Relaxed structures from a DFT study of CH3CH(CH3)NCH adsorbed on Al/Co-terminated CoAl(110)

They can include metastable forms and reference structures, such as a clean host or a free molecule. Learned potentials proposed many of the starting structures, and made any amorphous part.

A slab (Al32C4Co32H8N), relaxed in rev-vdW-DF2 with the first 32 atoms held:
77
Lattice="9.8332 0 0 -3.2777 9.2708 0 0 0 25" pbc="T T F"
Al 0 0 6
Co 2.458 0 6
Al 4.917 0 6
Co 7.375 0 6
Co -0.819 2.318 6
Al 1.639 2.318 6
Co 4.097 2.318 6
Al 6.555 2.318 6
Al -1.639 4.635 6
Co 0.819 4.635 6
Al 3.278 4.635 6
Co 5.736 4.635 6
Co -2.458 6.953 6
Al 0 6.953 6
Co 2.458 6.953 6
Al 4.917 6.953 6
Co 0.819 1.159 8.007
Al 3.278 1.159 8.007
Co 5.736 1.159 8.007
Al 8.194 1.159 8.007
Al 0 3.477 8.007
Co 2.458 3.477 8.007
Al 4.917 3.477 8.007
Co 7.375 3.477 8.007
Co -0.819 5.794 8.007
Al 1.639 5.794 8.007
Co 4.097 5.794 8.007
Al 6.555 5.794 8.007
Al -1.639 8.112 8.007
Co 0.819 8.112 8.007
Al 3.278 8.112 8.007
Co 5.736 8.112 8.007
Co 2.456 0.004 9.993
Al 4.921 0.005 9.991
Co -0.81 2.318 10.002
Al 1.633 2.306 9.999
Co 4.095 2.317 9.991
Al 6.568 2.313 10.017
Al -1.634 4.634 10.004
Co 0.837 4.639 10.023
Al 3.276 4.639 10.021
Co 5.724 4.644 10.02
Co 2.453 6.937 10.028
Al 4.912 6.942 10.046
Al -0.011 6.958 10.018
Co 7.366 6.952 10
Al -3.274 9.268 10.019
Co 4.111 9.267 9.986
Co 5.746 1.127 11.931
Co 0.841 1.16 11.941
Co 7.428 3.484 11.938
Co -0.845 5.771 11.931
Co 0.832 8.165 11.91
Co 2.533 3.459 11.984
Al 3.297 8.119 12.05
Co 5.754 8.118 11.953
Al 3.296 1.165 12.148
Al 8.206 1.168 12.133
Al 5.014 3.404 12.093
Co 4.1 5.666 12.067
Al 6.558 5.785 12.14
Al -1.616 8.102 12.131
Al 0.051 3.486 12.152
Al 1.535 5.876 12.207
C 3.26 4.364 13.486
N 2.833 5.665 13.649
H 3.775 3.927 14.363
H 2.72 7.448 14.688
H 5.109 6.755 14.802
C 2.971 6.398 14.937
H 0.907 5.938 15.457
C 4.377 6.356 15.521
H 4.679 5.334 15.796
C 1.91 5.869 15.903
H 2.105 4.815 16.156
H 4.414 6.971 16.431
H 1.919 6.455 16.834

A slab (Al32C4Co32H8N), relaxed in rev-vdW-DF2 with the first 32 atoms held:
77
Lattice="9.8332 0 0 -3.2777 9.2708 0 0 0 25" pbc="T T F"
Al 0 0 6
Co 2.458 0 6
Al 4.917 0 6
Co 7.375 0 6
Co -0.819 2.318 6
Al 1.639 2.318 6
Co 4.097 2.318 6
Al 6.555 2.318 6
Al -1.639 4.635 6
Co 0.819 4.635 6
Al 3.278 4.635 6
Co 5.736 4.635 6
Co -2.458 6.953 6
Al 0 6.953 6
Co 2.458 6.953 6
Al 4.917 6.953 6
Co 0.819 1.159 8.007
Al 3.278 1.159 8.007
Co 5.736 1.159 8.007
Al 8.194 1.159 8.007
Al 0 3.477 8.007
Co 2.458 3.477 8.007
Al 4.917 3.477 8.007
Co 7.375 3.477 8.007
Co -0.819 5.794 8.007
Al 1.639 5.794 8.007
Co 4.097 5.794 8.007
Al 6.555 5.794 8.007
Al -1.639 8.112 8.007
Co 0.819 8.112 8.007
Al 3.278 8.112 8.007
Co 5.736 8.112 8.007
Al 4.907 0.002 10.019
Co -0.804 2.314 9.984
Al 1.643 2.314 10.019
Co 4.095 2.321 9.992
Al 6.559 2.322 9.991
Al -1.626 4.632 10.012
Co 0.828 4.636 10
Al 3.27 4.622 9.991
Co 5.732 4.636 9.986
Al 0.007 6.954 10.008
Co 2.478 6.957 10.024
Al 4.917 6.961 10.023
Co 7.364 6.964 10.023
Co -0.828 9.269 10.001
Co 4.091 9.251 10.033
Al 6.551 9.258 10.049
Co 5.751 1.199 11.911
Co 7.389 3.449 11.922
Co 2.482 3.482 11.938
Co -0.772 5.801 11.937
Co 0.805 8.095 11.937
Co 0.837 1.166 11.954
Al 8.212 1.165 12.037
Co 4.155 5.778 11.965
Al 3.301 1.153 12.13
Al 0.014 3.488 12.129
Al 4.939 3.479 12.137
Al 6.648 5.721 12.082
Co 5.741 7.989 12.092
Al 1.684 5.807 12.15
Al -1.632 8.106 12.154
Al 3.188 8.192 12.265
C 4.911 6.636 13.464
N 4.502 7.931 13.718
H 5.438 6.167 14.32
H 8.958 1.049 14.641
H 7.176 1.169 14.794
C 4.695 8.435 15.107
C 8.079 0.676 15.192
H 5.643 7.991 15.467
H 2.581 8.336 15.595
H 3.46 6.814 15.893
C 3.531 7.909 15.952
H 8.194 0.979 16.244
H 3.666 8.195 17.005

A slab (Al32C4Co32H8N), relaxed in rev-vdW-DF2 with the first 32 atoms held:
77
Lattice="9.8332 0 0 -3.2777 9.2708 0 0 0 25" pbc="T T F"
Al 0 0 6
Co 2.458 0 6
Al 4.917 0 6
Co 7.375 0 6
Co -0.819 2.318 6
Al 1.639 2.318 6
Co 4.097 2.318 6
Al 6.555 2.318 6
Al -1.639 4.635 6
Co 0.819 4.635 6
Al 3.278 4.635 6
Co 5.736 4.635 6
Co -2.458 6.953 6
Al 0 6.953 6
Co 2.458 6.953 6
Al 4.917 6.953 6
Co 0.819 1.159 8.007
Al 3.278 1.159 8.007
Co 5.736 1.159 8.007
Al 8.194 1.159 8.007
Al 0 3.477 8.007
Co 2.458 3.477 8.007
Al 4.917 3.477 8.007
Co 7.375 3.477 8.007
Co -0.819 5.794 8.007
Al 1.639 5.794 8.007
Co 4.097 5.794 8.007
Al 6.555 5.794 8.007
Al -1.639 8.112 8.007
Co 0.819 8.112 8.007
Al 3.278 8.112 8.007
Co 5.736 8.112 8.007
Co 2.444 0.003 9.986
Al 9.829 0.003 10.019
Co -0.81 2.319 10
Al 1.644 2.329 10.046
Co 4.103 2.334 10.028
Al 6.567 2.313 10.018
Co 0.832 4.627 10.02
Al 3.28 4.632 10.022
Co 5.718 4.632 10.023
Al 8.19 4.637 10.004
Al -0.013 6.958 10.017
Co 2.461 6.953 9.991
Al 4.922 6.964 9.999
Co 7.365 6.953 10.001
Al 1.634 9.265 9.991
Co 4.1 9.266 9.993
Co 5.723 1.106 11.909
Co 7.401 3.5 11.93
Co -0.872 5.786 11.938
Co 0.81 8.144 11.931
Co 5.715 8.111 11.941
Co 0.801 1.152 11.953
Al 3.258 1.152 12.05
Co 4.022 5.811 11.984
Al 8.171 1.169 12.131
Al -0.002 3.485 12.141
Co 2.456 3.605 12.068
Al 1.542 5.867 12.093
Al -1.65 8.103 12.133
Al 3.259 8.106 12.148
Al 5.022 3.395 12.204
Al 6.504 5.786 12.152
C 3.298 4.905 13.487
N 3.725 3.604 13.647
H 2.785 5.342 14.365
H 3.842 1.819 14.681
H 1.455 2.516 14.811
C 3.594 2.869 14.935
H 5.662 3.325 15.442
C 2.192 2.912 15.527
H 1.893 3.934 15.806
C 4.662 3.393 15.896
H 4.47 4.446 16.154
H 2.159 2.294 16.436
H 4.659 2.803 16.823

A slab (Al32C4Co32H8N), relaxed in rev-vdW-DF2 with the first 32 atoms held:
77
Lattice="9.8332 0 0 -3.2777 9.2708 0 0 0 25" pbc="T T F"
Al 0 0 6
Co 2.458 0 6
Al 4.917 0 6
Co 7.375 0 6
Co -0.819 2.318 6
Al 1.639 2.318 6
Co 4.097 2.318 6
Al 6.555 2.318 6
Al -1.639 4.635 6
Co 0.819 4.635 6
Al 3.278 4.635 6
Co 5.736 4.635 6
Co -2.458 6.953 6
Al 0 6.953 6
Co 2.458 6.953 6
Al 4.917 6.953 6
Co 0.819 1.159 8.007
Al 3.278 1.159 8.007
Co 5.736 1.159 8.007
Al 8.194 1.159 8.007
Al 0 3.477 8.007
Co 2.458 3.477 8.007
Al 4.917 3.477 8.007
Co 7.375 3.477 8.007
Co -0.819 5.794 8.007
Al 1.639 5.794 8.007
Co 4.097 5.794 8.007
Al 6.555 5.794 8.007
Al -1.639 8.112 8.007
Co 0.819 8.112 8.007
Al 3.278 8.112 8.007
Co 5.736 8.112 8.007
Al 9.823 0.002 10.018
Al 1.643 2.322 9.992
Co 4.112 2.314 9.984
Al 6.559 2.314 10.021
Co 9.011 2.321 9.992
Co 0.816 4.636 9.988
Al 3.291 4.632 10.013
Co 5.745 4.635 10.001
Al 8.187 4.623 9.994
Co -2.44 6.956 10.023
Al -0.001 6.96 10.022
Co 2.446 6.963 10.02
Al 4.923 6.952 10.007
Co -0.826 9.252 10.034
Al 1.634 9.259 10.047
Co 4.088 9.269 10
Co 0.831 1.199 11.908
Co 2.473 3.448 11.925
Co 7.399 3.481 11.94
Co 4.146 5.799 11.938
Co 5.72 8.093 11.934
Al 3.298 1.166 12.039
Co 5.754 1.163 11.955
Co -0.757 5.781 11.972
Al 8.216 1.151 12.128
Al 0.022 3.481 12.137
Al 4.931 3.485 12.134
Al 1.732 5.723 12.085
Co 0.818 7.989 12.083
Al 3.285 8.102 12.139
Al 6.602 5.805 12.153
Al -1.73 8.185 12.257
C -0.005 6.654 13.472
N -0.427 7.946 13.719
H 0.506 6.177 14.332
H 2.672 1.351 14.73
H 4.965 0.227 14.814
H 1.205 0.383 15.003
C -0.221 8.502 15.095
C 2.256 0.508 15.305
H 1.842 7.784 15.276
C 1.253 8.699 15.438
H -0.637 7.722 15.762
H 2.285 0.787 16.368
H 1.353 8.986 16.495

A slab (Al32C4Co32H8N), relaxed in rev-vdW-DF2 with the first 32 atoms held:
77
Lattice="9.8332 0 0 -3.2777 9.2708 0 0 0 25" pbc="T T F"
Al 0 0 6
Co 2.458 0 6
Al 4.917 0 6
Co 7.375 0 6
Co -0.819 2.318 6
Al 1.639 2.318 6
Co 4.097 2.318 6
Al 6.555 2.318 6
Al -1.639 4.635 6
Co 0.819 4.635 6
Al 3.278 4.635 6
Co 5.736 4.635 6
Co -2.458 6.953 6
Al 0 6.953 6
Co 2.458 6.953 6
Al 4.917 6.953 6
Co 0.819 1.159 8.007
Al 3.278 1.159 8.007
Co 5.736 1.159 8.007
Al 8.194 1.159 8.007
Al 0 3.477 8.007
Co 2.458 3.477 8.007
Al 4.917 3.477 8.007
Co 7.375 3.477 8.007
Co -0.819 5.794 8.007
Al 1.639 5.794 8.007
Co 4.097 5.794 8.007
Al 6.555 5.794 8.007
Al -1.639 8.112 8.007
Co 0.819 8.112 8.007
Al 3.278 8.112 8.007
Co 5.736 8.112 8.007
Al 0.002 0.002 10.015
Co 2.457 0.001 9.998
Al 4.916 0.001 10.009
Co -0.818 2.317 9.999
Al 1.635 2.311 10.031
Co 4.081 2.323 9.997
Al 6.559 2.315 10.014
Al -1.638 4.635 10.01
Co 0.83 4.622 9.997
Al 3.283 4.642 10.04
Co 5.722 4.648 10.006
Co 2.474 6.944 10.005
Al -0.004 6.955 10.013
Al 4.921 6.959 10.039
Co 7.372 6.956 9.994
Co 4.101 9.27 9.994
Co 0.811 1.145 11.95
Co 5.736 1.14 11.933
Co 7.381 3.488 11.935
Co -0.835 5.787 11.933
Co 0.829 8.12 11.934
Co 5.755 8.136 11.949
Co 2.505 3.536 12.046
Al 3.275 1.162 12.135
Al 8.186 1.173 12.143
Al 4.96 3.422 12.078
Al 0.007 3.474 12.136
Al 1.575 5.814 12.074
Co 4.086 5.78 12.081
Al 6.559 5.798 12.105
Al -1.621 8.108 12.141
Al 3.283 8.116 12.102
C 2.93 4.147 13.77
N 3.676 5.222 13.91
H 2.588 3.655 14.703
H 5.899 6.698 14.758
H 3.652 7.867 14.849
H 6.046 4.977 15.226
C 4.006 5.758 15.251
H 2.187 6.969 15.337
C 5.511 5.916 15.432
C 3.269 7.07 15.507
H 3.637 5 15.969
H 5.731 6.224 16.465
H 3.433 7.393 16.546
